Relaxed structures from a DFT study of the Σ19 (532)[-111] symmetric tilt grain boundary in fcc Cu

They can include metastable forms and reference structures, such as a clean host or a free molecule. Learned potentials proposed many of the starting structures, and made any amorphous part.

One form of the boundary (Cu82), relaxed in r2SCAN:
82
Lattice="6.1932 0 0 -2.0644 6.3629 0 0 0 24.2514" pbc="T T T"
Cu 3.829 3.16 0.026
Cu 3.823 0.643 0.295
Cu 1.758 4.471 0.589
Cu 1.763 1.949 0.865
Cu -0.316 5.793 1.136
Cu -0.309 3.298 1.435
Cu 5.899 0.785 1.767
Cu 3.802 4.667 2.114
Cu 3.825 2.169 2.33
Cu 1.775 6.024 2.542
Cu 1.752 3.419 2.891
Cu 1.767 0.897 3.172
Cu -0.332 4.81 3.439
Cu -0.309 2.274 3.742
Cu 3.936 6.211 4.384
Cu 3.844 3.649 4.513
Cu 3.874 1.167 4.599
Cu 1.802 5.029 4.679
Cu 1.729 2.242 5.178
Cu -0.106 3.768 5.63
Cu -0.093 6.257 5.622
Cu 4.454 0.031 6.649
Cu 2.355 3.932 6.641
Cu 4.34 2.494 6.791
Cu 4.468 5.07 7.072
Cu 0.377 1.267 7.201
Cu 0.276 3.699 7.933
Cu 0.319 6.226 8.049
Cu 2.349 2.313 8.388
Cu 2.363 4.948 8.756
Cu 4.477 1.079 8.891
Cu 4.385 3.565 9.187
Cu -1.732 6.094 9.438
Cu 0.304 2.189 9.826
Cu 0.285 4.73 10.149
Cu 2.391 0.865 10.396
Cu 2.353 3.386 10.692
Cu 2.39 5.935 10.977
Cu 4.436 2.071 11.236
Cu 4.421 4.574 11.531
Cu 0.321 0.708 11.845
Cu 0.3 3.203 12.152
Cu 0.306 5.72 12.421
Cu 2.371 1.892 12.714
Cu 2.366 4.414 12.991
Cu 4.445 0.57 13.262
Cu 4.438 3.065 13.561
Cu -1.771 5.578 13.892
Cu 0.326 1.696 14.24
Cu 0.304 4.194 14.455
Cu 2.354 0.339 14.668
Cu 2.377 2.944 15.016
Cu 2.361 5.466 15.298
Cu 4.461 1.553 15.565
Cu 4.438 4.089 15.868
Cu 0.193 0.152 16.51
Cu 0.285 2.713 16.639
Cu 0.255 5.196 16.725
Cu 2.327 1.334 16.805
Cu 2.4 4.121 17.303
Cu 4.222 0.106 17.748
Cu 4.235 2.595 17.755
Cu 1.774 2.431 18.767
Cu -0.325 6.332 18.775
Cu -0.211 3.869 18.917
Cu -0.339 1.293 19.198
Cu 3.752 5.095 19.327
Cu 3.853 2.664 20.059
Cu 3.81 0.136 20.175
Cu 1.78 4.05 20.514
Cu 1.766 1.414 20.881
Cu -0.348 5.284 21.017
Cu -0.256 2.798 21.313
Cu 5.861 0.269 21.564
Cu 3.825 4.174 21.952
Cu 3.844 1.633 22.275
Cu 1.738 5.498 22.522
Cu 1.776 2.977 22.818
Cu 1.739 0.428 23.102
Cu -0.307 4.292 23.362
Cu -0.292 1.789 23.657
Cu 3.808 5.655 23.971

One form of the boundary (Cu82), relaxed in r2SCAN:
82
Lattice="6.1932 0 0 -2.0644 6.3629 0 0 0 24.2514" pbc="T T T"
Cu 1.758 4.471 0.013
Cu 1.763 1.949 0.289
Cu -0.316 5.793 0.561
Cu -0.309 3.298 0.859
Cu 5.899 0.785 1.191
Cu 3.802 4.667 1.538
Cu 3.825 2.169 1.754
Cu 1.775 6.024 1.966
Cu 1.752 3.419 2.315
Cu 1.767 0.897 2.596
Cu -0.332 4.81 2.863
Cu -0.309 2.274 3.166
Cu 3.936 6.211 3.808
Cu 3.844 3.649 3.937
Cu 3.874 1.166 4.023
Cu 1.802 5.029 4.103
Cu 1.729 2.242 4.602
Cu -0.094 6.257 5.046
Cu -0.106 3.767 5.054
Cu 4.454 0.031 6.073
Cu 2.355 3.932 6.065
Cu 4.34 2.493 6.215
Cu 4.468 5.07 6.496
Cu 0.377 1.267 6.625
Cu 0.276 3.699 7.357
Cu 0.319 6.226 7.473
Cu 2.349 2.312 7.812
Cu 2.363 4.948 8.18
Cu 4.477 1.079 8.315
Cu 4.385 3.565 8.611
Cu -1.732 6.094 8.863
Cu 0.304 2.189 9.25
Cu 0.285 4.73 9.573
Cu 2.391 0.865 9.82
Cu 2.353 3.385 10.116
Cu 2.39 5.935 10.401
Cu 4.436 2.071 10.661
Cu 4.421 4.574 10.956
Cu 0.321 0.708 11.269
Cu 0.3 3.203 11.576
Cu 0.306 5.72 11.845
Cu 2.371 1.892 12.138
Cu 2.366 4.414 12.415
Cu 4.445 0.57 12.686
Cu 4.438 3.065 12.985
Cu -1.771 5.578 13.317
Cu 0.326 1.696 13.664
Cu 0.304 4.194 13.879
Cu 2.354 0.339 14.092
Cu 2.377 2.944 14.441
Cu 2.361 5.466 14.722
Cu 4.461 1.553 14.989
Cu 4.438 4.089 15.292
Cu 0.193 0.152 15.934
Cu 0.285 2.714 16.063
Cu 0.255 5.196 16.149
Cu 2.327 1.334 16.229
Cu 2.4 4.121 16.728
Cu 4.223 0.106 17.172
Cu 4.235 2.595 17.18
Cu 1.774 2.431 18.191
Cu -0.325 6.332 18.199
Cu -0.211 3.869 18.341
Cu -0.339 1.293 18.622
Cu 3.752 5.095 18.751
Cu 3.853 2.664 19.483
Cu 3.81 0.137 19.599
Cu 1.78 4.05 19.938
Cu 1.766 1.414 20.305
Cu -0.348 5.284 20.441
Cu -0.256 2.798 20.737
Cu 5.861 0.269 20.988
Cu 3.825 4.174 21.376
Cu 3.844 1.633 21.699
Cu 1.738 5.498 21.946
Cu 1.776 2.977 22.242
Cu 1.739 0.428 22.527
Cu -0.307 4.292 22.786
Cu -0.292 1.789 23.081
Cu 3.808 5.655 23.395
Cu 3.829 3.16 23.701
Cu 3.823 0.643 23.971

One form of the boundary (Cu166), relaxed in r2SCAN:
166
Lattice="6.1932 0 0 2.0644 12.7258 0 0 0 24.5698" pbc="T T T"
Cu 2.829 3.04 0.186
Cu 7.024 9.403 0.226
Cu 2.841 0.554 0.51
Cu 6.976 6.9 0.52
Cu 0.759 4.391 0.819
Cu 4.949 10.765 0.849
Cu 0.754 1.891 1.118
Cu 4.938 8.255 1.135
Cu 4.905 5.747 1.35
Cu 2.864 12.1 1.421
Cu 4.881 3.215 1.649
Cu 2.893 9.577 1.73
Cu 4.897 0.697 1.942
Cu 2.863 7.052 2.001
Cu 2.822 4.554 2.219
Cu 7.014 10.911 2.242
Cu 2.809 2.051 2.519
Cu 7.016 8.409 2.551
Cu 6.994 5.881 2.868
Cu 4.919 12.257 2.865
Cu 0.721 3.396 3.181
Cu 4.948 9.781 3.2
Cu 0.755 0.893 3.422
Cu 4.947 7.276 3.407
Cu 4.901 4.782 3.599
Cu 2.908 11.087 3.748
Cu 4.862 2.165 3.964
Cu 2.893 8.536 4.062
Cu 6.968 12.371 4.248
Cu 2.868 6.057 4.33
Cu 2.773 3.585 4.493
Cu 7.019 9.927 4.534
Cu 2.802 1.021 4.824
Cu 7.038 7.351 4.844
Cu 0.839 4.922 5.414
Cu 4.978 8.768 5.518
Cu 4.992 11.314 5.462
Cu 0.74 2.387 5.569
Cu 4.886 3.803 5.73
Cu 4.958 6.308 5.659
Cu 2.859 12.62 5.686
Cu 2.955 10.002 6.006
Cu 4.825 0.964 6.261
Cu 2.996 7.558 6.596
Cu 2.994 2.562 6.662
Cu 2.988 5.096 6.653
Cu 7.119 8.833 6.657
Cu 7.165 11.323 6.657
Cu 5.432 2.69 7.679
Cu 5.43 5.148 7.699
Cu 3.371 11.541 7.731
Cu 1.238 1.272 7.829
Cu 5.317 7.635 7.789
Cu 5.371 10.135 7.942
Cu 1.338 3.84 8.056
Cu 1.338 6.393 8.195
Cu 5.498 12.72 8.192
Cu 7.495 8.832 8.893
Cu 3.332 2.446 8.954
Cu 3.346 4.985 9.06
Cu 7.48 11.321 9.057
Cu 3.341 7.479 9.23
Cu 5.389 1.046 9.388
Cu 3.367 9.978 9.585
Cu 5.386 3.707 9.783
Cu 5.436 6.21 9.895
Cu 3.37 12.54 9.914
Cu 5.4 8.682 10.137
Cu 1.221 2.316 10.183
Cu 1.281 4.848 10.428
Cu 5.416 11.184 10.369
Cu 3.329 0.925 10.813
Cu 1.307 7.309 10.771
Cu 7.489 9.845 11.104
Cu 3.299 3.49 11.15
Cu 3.362 5.99 11.346
Cu 7.476 12.327 11.388
Cu 3.363 8.494 11.604
Cu 5.368 2.128 11.695
Cu 3.374 11.014 11.905
Cu 5.399 4.687 11.997
Cu 1.261 0.807 12.221
Cu 5.432 7.184 12.207
Cu 1.233 3.323 12.511
Cu 5.429 9.686 12.47
Cu 1.281 5.825 12.805
Cu 5.416 12.172 12.795
Cu 3.309 1.961 13.134
Cu 7.499 8.335 13.104
Cu 3.32 4.47 13.42
Cu 7.504 10.834 13.403
Cu 3.352 6.979 13.635
Cu 5.393 0.626 13.706
Cu 3.377 9.511 13.934
Cu 5.365 3.149 14.015
Cu 3.361 12.029 14.227
Cu 5.394 5.674 14.286
Cu 1.244 1.815 14.527
Cu 5.436 8.172 14.504
Cu 1.242 4.317 14.836
Cu 5.448 10.675 14.804
Cu 3.338 0.468 15.15
Cu 1.264 6.845 15.153
Cu 3.309 2.945 15.485
Cu 7.536 9.33 15.466
Cu 3.311 5.45 15.692
Cu 7.503 11.833 15.706
Cu 3.357 7.944 15.884
Cu 5.35 1.639 16.033
Cu 3.396 10.561 16.249
Cu 5.364 4.19 16.346
Cu 1.289 0.355 16.533
Cu 5.39 6.669 16.615
Cu 1.239 2.799 16.819
Cu 5.484 9.141 16.778
Cu 1.219 5.375 17.129
Cu 5.456 11.704 17.109
Cu 3.265 1.412 17.747
Cu 7.419 7.804 17.699
Cu 3.28 3.958 17.803
Cu 3.3 6.418 17.944
Cu 7.518 10.338 17.854
Cu 5.399 0.106 17.971
Cu 3.371 8.923 18.015
Cu 5.302 2.724 18.291
Cu 3.433 11.761 18.546
Cu 1.092 1.403 18.942
Cu 1.139 3.893 18.942
Cu 5.261 5.168 18.881
Cu 5.27 7.629 18.938
Cu 5.264 10.164 18.947
Cu 4.887 1.185 20.016
Cu 2.827 7.578 19.984
Cu 2.826 10.036 19.963
Cu 2.941 5.091 20.074
Cu 7.02 11.454 20.113
Cu 2.887 2.591 20.227
Cu 6.92 8.886 20.341
Cu 2.76 0.006 20.477
Cu 6.92 6.333 20.48
Cu 0.763 3.894 21.178
Cu 4.926 10.279 21.239
Cu 0.778 1.405 21.342
Cu 4.912 7.741 21.345
Cu 4.917 5.247 21.515
Cu 2.869 11.68 21.673
Cu 4.891 2.747 21.87
Cu 2.871 9.019 22.068
Cu 4.887 0.186 22.199
Cu 2.822 6.516 22.18
Cu 2.858 4.044 22.422
Cu 7.036 10.409 22.468
Cu 2.842 1.542 22.654
Cu 6.976 7.878 22.713
Cu 6.951 5.417 23.055
Cu 4.928 11.8 23.098
Cu 0.768 2.881 23.389
Cu 4.958 9.236 23.435
Cu 4.896 6.736 23.631
Cu 0.781 0.398 23.673
Cu 4.895 4.232 23.889
Cu 2.89 10.597 23.98
Cu 4.884 1.712 24.19
Cu 2.859 8.039 24.281
Cu 2.826 5.542 24.492
Cu 6.996 11.919 24.506

One form of the boundary (Cu86), relaxed in r2SCAN:
86
Lattice="6.1932 0 0 -2.0644 6.3629 0 0 0 25.5095" pbc="T T T"
Cu 4.267 0.807 0.264
Cu 2.213 4.668 0.523
Cu 2.22 2.145 0.838
Cu 0.139 5.976 1.147
Cu 0.147 3.479 1.402
Cu 0.137 0.988 1.63
Cu 4.286 4.776 1.979
Cu 4.256 2.311 2.391
Cu 2.185 6.172 2.588
Cu 2.218 3.695 2.815
Cu 2.22 1.1 3.151
Cu 0.144 4.957 3.524
Cu 0.134 2.452 3.678
Cu -1.906 6.311 3.805
Cu 4.37 3.875 4.62
Cu 4.256 1.293 4.823
Cu 2.172 5.168 4.915
Cu 2.239 2.69 4.955
Cu 6.081 0.021 6.038
Cu -0.074 2.54 6.066
Cu -0.114 5.031 6.143
Cu 1.936 1.135 6.681
Cu 1.902 3.77 7.015
Cu 1.895 6.235 7.19
Cu 3.978 2.39 7.282
Cu 3.986 4.838 7.811
Cu -0.17 1.077 8.162
Cu -0.168 3.551 8.356
Cu -0.166 6.025 8.629
Cu 1.927 2.214 8.945
Cu 1.91 4.741 9.272
Cu 3.961 0.879 9.504
Cu 3.979 3.359 9.782
Cu 3.973 5.894 10.115
Cu -0.149 2.059 10.425
Cu -0.153 4.555 10.689
Cu 1.915 0.696 10.958
Cu 1.916 3.215 11.269
Cu 1.913 5.738 11.576
Cu 3.98 1.874 11.84
Cu 3.977 4.377 12.107
Cu -0.145 0.543 12.422
Cu -0.15 3.068 12.741
Cu -0.138 5.556 13.018
Cu 1.916 1.695 13.278
Cu 1.909 4.218 13.593
Cu 3.99 0.387 13.901
Cu 3.981 2.883 14.157
Cu 3.992 5.375 14.385
Cu -0.157 1.587 14.734
Cu -0.127 4.052 15.145
Cu 1.944 0.191 15.343
Cu 1.91 2.668 15.569
Cu 1.909 5.263 15.906
Cu 3.985 1.406 16.279
Cu 3.995 3.911 16.433
Cu 6.035 0.052 16.56
Cu -0.241 2.488 17.375
Cu -0.127 5.07 17.577
Cu 1.957 1.195 17.669
Cu 1.89 3.672 17.71
Cu 4.203 3.823 18.821
Cu -1.952 6.342 18.792
Cu 4.243 1.332 18.898
Cu 2.192 5.228 19.436
Cu 2.227 2.593 19.77
Cu 2.234 0.128 19.945
Cu 0.151 3.973 20.037
Cu 0.143 1.525 20.566
Cu 4.299 5.286 20.917
Cu 4.297 2.812 21.111
Cu 4.295 0.338 21.384
Cu 2.202 4.149 21.7
Cu 2.219 1.622 22.026
Cu 0.168 5.484 22.259
Cu 0.15 3.004 22.537
Cu 0.156 0.469 22.87
Cu 4.277 4.304 23.18
Cu 4.282 1.808 23.444
Cu 2.214 5.667 23.712
Cu 2.213 3.148 24.023
Cu 2.216 0.625 24.331
Cu 0.149 4.489 24.595
Cu 0.151 1.986 24.861
Cu 4.274 5.82 25.177
Cu 4.279 3.295 25.496

One form of the boundary (Cu164), relaxed in r2SCAN:
164
Lattice="10.322 6.3629 0 -2.0644 6.3629 0 0 0 24.2304" pbc="T T T"
Cu 2.811 3.006 0.008
Cu 6.963 9.456 0.209
Cu 0.737 6.836 0.334
Cu 6.955 6.984 0.509
Cu 0.738 4.355 0.637
Cu 6.957 4.472 0.846
Cu 0.745 1.866 0.951
Cu 4.899 8.312 1.104
Cu -1.316 5.705 1.306
Cu 4.89 5.795 1.269
Cu 4.887 3.212 1.549
Cu 9.017 9.579 1.619
Cu 2.814 7.009 1.824
Cu 9.014 7.088 1.908
Cu 2.804 4.504 2.024
Cu 2.817 1.993 2.33
Cu 6.962 10.955 2.257
Cu 6.974 8.455 2.588
Cu 0.747 5.822 2.701
Cu 6.977 5.987 2.931
Cu 0.75 3.363 3.018
Cu 4.893 9.831 3.172
Cu 0.77 0.872 3.271
Cu 4.919 7.308 3.329
Cu 4.887 4.776 3.437
Cu -1.271 4.681 3.686
Cu 2.825 8.5 3.796
Cu 9.044 8.528 3.981
Cu 2.823 5.962 4.075
Cu 2.819 3.522 4.303
Cu 9.043 6.095 4.273
Cu 0.796 7.33 4.636
Cu 6.976 9.92 4.583
Cu 7.092 7.504 5.249
Cu 0.817 4.875 5.28
Cu 0.85 2.389 5.386
Cu 7.087 4.97 5.385
Cu 4.937 8.771 5.436
Cu 4.959 3.759 5.539
Cu -1.204 6.286 5.525
Cu 4.963 6.254 5.464
Cu 9.05 9.879 5.991
Cu 2.847 7.316 6.064
Cu 3.018 4.959 6.442
Cu 3.083 2.488 6.476
Cu 9.259 7.528 6.491
Cu 7.24 11.414 6.497
Cu 5.452 5.108 7.499
Cu -0.676 5.181 7.525
Cu 5.487 7.6 7.523
Cu 3.447 9.015 7.496
Cu 1.293 1.274 7.62
Cu 5.536 10.177 7.721
Cu 1.288 3.743 7.759
Cu 7.58 6.334 7.922
Cu 1.432 6.334 7.996
Cu 7.656 8.893 8.049
Cu 3.391 2.393 8.763
Cu 7.549 11.353 8.826
Cu 3.369 4.887 8.85
Cu 9.581 7.488 8.98
Cu 3.397 7.355 9.155
Cu -0.742 3.58 9.323
Cu 5.442 3.679 9.567
Cu 5.478 6.179 9.649
Cu -0.707 6.18 9.696
Cu 5.476 8.704 9.769
Cu 1.293 2.283 9.97
Cu 7.53 4.872 10.109
Cu 1.306 4.77 10.181
Cu 7.533 7.384 10.331
Cu 1.33 7.233 10.625
Cu 7.514 9.834 10.72
Cu 3.356 3.421 10.965
Cu 3.382 5.903 11.15
Cu 9.586 6.017 11.08
Cu 3.377 8.456 11.416
Cu 9.572 8.491 11.368
Cu -0.745 4.626 11.66
Cu 5.452 4.69 11.726
Cu 5.467 7.212 11.871
Cu -0.745 7.141 12.019
Cu 5.446 9.72 12.123
Cu 1.294 3.27 12.324
Cu 7.521 5.889 12.449
Cu 1.303 5.742 12.624
Cu 7.519 8.37 12.753
Cu 1.301 8.254 12.962
Cu 7.512 10.86 13.066
Cu 3.359 4.414 13.22
Cu 3.367 6.931 13.384
Cu 9.574 7.021 13.422
Cu -0.76 3.147 13.734
Cu 3.371 9.514 13.664
Cu 5.443 5.716 13.939
Cu -0.757 5.637 14.023
Cu 5.453 8.222 14.139
Cu 1.296 1.771 14.372
Cu 5.441 10.732 14.445
Cu 1.284 4.271 14.703
Cu 7.511 6.904 14.816
Cu 1.28 6.739 15.046
Cu 7.508 9.363 15.134
Cu 3.365 2.895 15.287
Cu 3.339 5.418 15.444
Cu 7.487 11.854 15.386
Cu 3.371 7.95 15.553
Cu 9.529 8.045 15.801
Cu 5.433 4.226 15.911
Cu -0.787 4.197 16.096
Cu 5.435 6.764 16.19
Cu -0.785 6.63 16.388
Cu 5.439 9.203 16.419
Cu 1.282 2.806 16.698
Cu 7.461 5.395 16.752
Cu 1.166 5.221 17.364
Cu 7.441 7.851 17.395
Cu 1.171 7.755 17.501
Cu 7.408 10.337 17.501
Cu 3.32 3.954 17.551
Cu 9.462 6.44 17.64
Cu 3.295 6.472 17.579
Cu 3.299 8.967 17.655
Cu -0.792 2.847 18.106
Cu 5.411 5.41 18.179
Cu 1.017 1.312 18.612
Cu -1.001 5.198 18.607
Cu 5.24 7.767 18.557
Cu 5.175 10.237 18.591
Cu 4.811 3.711 19.611
Cu 2.771 5.126 19.638
Cu 8.933 7.545 19.641
Cu 2.806 7.618 19.615
Cu 6.964 11.452 19.735
Cu 2.722 2.549 19.837
Cu 6.969 8.983 19.874
Cu 0.677 6.392 20.037
Cu 6.825 6.391 20.112
Cu 0.602 3.833 20.164
Cu 0.709 1.373 20.942
Cu 4.866 10.333 20.878
Cu 4.889 7.839 20.966
Cu -1.324 5.238 21.095
Cu 4.861 5.371 21.271
Cu 8.999 9.146 21.438
Cu 2.816 9.047 21.682
Cu 2.779 6.547 21.765
Cu 8.965 6.546 21.811
Cu 2.782 4.022 21.884
Cu 6.965 10.442 22.085
Cu 0.727 7.854 22.224
Cu 6.952 7.956 22.296
Cu 0.724 5.342 22.446
Cu 6.928 5.493 22.741
Cu 0.743 2.892 22.836
Cu 4.901 9.305 23.08
Cu -1.328 6.709 23.195
Cu 4.876 6.823 23.265
Cu -1.314 4.235 23.484
Cu 4.881 4.27 23.531
Cu 2.806 8.036 23.841
Cu 9.002 8.1 23.775
Cu 2.791 5.514 23.986
Cu 9.003 5.585 24.134

The cleaved cell (Cu82), relaxed in r2SCAN:
82
Lattice="6.1932 0 0 -2.0644 6.3629 0 0 0 37.2514" pbc="T T F"
Cu 2.401 3.915 6.914
Cu 4.465 0.034 7.173
Cu 4.424 2.544 7.417
Cu 4.432 5.059 7.663
Cu 0.295 1.22 7.927
Cu 0.286 3.722 8.185
Cu 0.282 6.223 8.459
Cu 2.338 2.338 8.757
Cu 2.336 4.885 9.105
Cu 4.413 1.049 9.383
Cu 4.427 3.563 9.679
Cu -1.752 6.074 9.958
Cu 0.309 2.217 10.244
Cu 0.302 4.722 10.534
Cu 2.373 0.876 10.821
Cu 2.372 3.385 11.108
Cu 2.381 5.901 11.389
Cu 4.445 2.054 11.684
Cu 4.443 4.567 11.993
Cu 0.323 0.713 12.294
Cu 0.32 3.205 12.578
Cu 0.315 5.716 12.837
Cu 2.382 1.89 13.144
Cu 2.384 4.406 13.424
Cu 4.457 0.554 13.691
Cu 4.46 3.05 13.998
Cu -1.752 5.576 14.336
Cu 0.342 1.691 14.685
Cu 0.323 4.191 14.886
Cu 2.373 0.333 15.095
Cu 2.392 2.94 15.445
Cu 2.379 5.464 15.729
Cu 4.476 1.544 16
Cu 4.454 4.085 16.294
Cu 0.194 0.141 16.994
Cu 0.298 2.713 17.077
Cu 2.332 1.336 17.233
Cu 0.265 5.197 17.157
Cu 2.415 4.127 17.731
Cu 4.219 0.11 18.188
Cu 4.249 2.603 18.185
Cu 1.802 2.438 19.203
Cu -0.298 6.34 19.213
Cu -0.187 3.876 19.349
Cu -0.318 1.3 19.618
Cu 3.771 5.1 19.738
Cu 3.88 2.669 20.491
Cu 3.835 0.144 20.608
Cu 1.806 4.056 20.948
Cu 1.791 1.417 21.321
Cu -0.325 5.286 21.454
Cu -0.233 2.8 21.748
Cu 5.887 0.269 21.991
Cu 3.849 4.173 22.382
Cu 3.867 1.627 22.707
Cu 1.757 5.502 22.949
Cu 1.796 2.981 23.25
Cu 1.761 0.431 23.548
Cu -0.288 4.296 23.808
Cu -0.274 1.793 24.089
Cu 3.827 5.658 24.385
Cu 3.847 3.145 24.697
Cu 3.836 0.631 24.997
Cu 1.768 4.484 25.264
Cu 1.775 1.965 25.554
Cu -0.3 5.805 25.853
Cu -0.295 3.293 26.141
Cu 5.894 0.792 26.43
Cu 3.82 4.648 26.716
Cu 3.831 2.141 27.017
Cu 1.765 5.988 27.305
Cu 1.756 3.475 27.571
Cu 1.741 0.963 27.86
Cu -0.337 4.795 28.143
Cu -0.333 2.252 28.497
Cu 3.802 6.139 28.794
Cu 3.808 3.64 29.07
Cu 3.817 1.136 29.328
Cu 1.761 4.972 29.591
Cu 1.754 2.458 29.833
Cu -0.271 6.311 30.07
Cu -0.274 3.83 30.337

The cleaved cell (Cu82), relaxed in r2SCAN:
82
Lattice="6.1932 0 0 -2.0644 6.3629 0 0 0 37.2514" pbc="T T F"
Cu 0.351 5.191 6.8
Cu 2.386 3.908 7.302
Cu 4.434 0.021 7.555
Cu 4.422 2.533 7.814
Cu 4.432 5.04 8.05
Cu 0.297 1.178 8.324
Cu 0.284 3.657 8.627
Cu 0.28 6.238 8.934
Cu 2.354 2.337 9.183
Cu 2.357 4.868 9.538
Cu 4.432 1.035 9.794
Cu 4.425 3.543 10.1
Cu -1.756 6.049 10.384
Cu 0.315 2.193 10.659
Cu 0.301 4.698 10.958
Cu 2.378 0.858 11.247
Cu 2.373 3.366 11.539
Cu 2.378 5.889 11.813
Cu 4.447 2.037 12.106
Cu 4.44 4.547 12.419
Cu 0.321 0.696 12.713
Cu 0.318 3.186 12.998
Cu 0.312 5.695 13.261
Cu 2.38 1.87 13.566
Cu 2.38 4.392 13.844
Cu 4.455 0.538 14.115
Cu 4.457 3.033 14.421
Cu -1.756 5.56 14.755
Cu 0.339 1.673 15.105
Cu 0.319 4.174 15.308
Cu 2.37 0.316 15.514
Cu 2.389 2.923 15.86
Cu 2.375 5.449 16.148
Cu 4.47 1.529 16.423
Cu 4.448 4.07 16.717
Cu 0.184 0.124 17.423
Cu 0.288 2.698 17.496
Cu 2.321 1.322 17.649
Cu 0.257 5.183 17.577
Cu 2.404 4.109 18.142
Cu 4.205 0.093 18.608
Cu 4.236 2.585 18.607
Cu 1.789 2.424 19.62
Cu -0.312 6.326 19.629
Cu -0.2 3.86 19.765
Cu -0.331 1.285 20.032
Cu 3.757 5.082 20.154
Cu 3.866 2.653 20.911
Cu 3.82 0.126 21.028
Cu 1.791 4.039 21.366
Cu 1.777 1.402 21.737
Cu -0.34 5.269 21.868
Cu -0.247 2.784 22.164
Cu 5.873 0.255 22.403
Cu 3.835 4.157 22.798
Cu 3.852 1.611 23.123
Cu 1.742 5.484 23.368
Cu 1.781 2.964 23.666
Cu 1.746 0.415 23.963
Cu -0.303 4.282 24.222
Cu -0.29 1.778 24.502
Cu 3.812 5.643 24.796
Cu 3.836 3.129 25.116
Cu 3.817 0.614 25.41
Cu 1.755 4.463 25.682
Cu 1.759 1.948 25.972
Cu -0.317 5.783 26.269
Cu -0.309 3.28 26.557
Cu 5.872 0.778 26.837
Cu 3.816 4.635 27.132
Cu 3.82 2.126 27.432
Cu 1.743 5.967 27.702
Cu 1.73 3.46 27.989
Cu 1.715 0.932 28.259
Cu -0.344 4.743 28.618
Cu -0.337 2.269 28.923
Cu 3.796 6.133 29.191
Cu 3.808 3.634 29.456
Cu 3.815 1.102 29.714
Cu 1.744 4.951 29.964
Cu 1.789 2.443 30.194
Cu -0.284 6.322 30.451
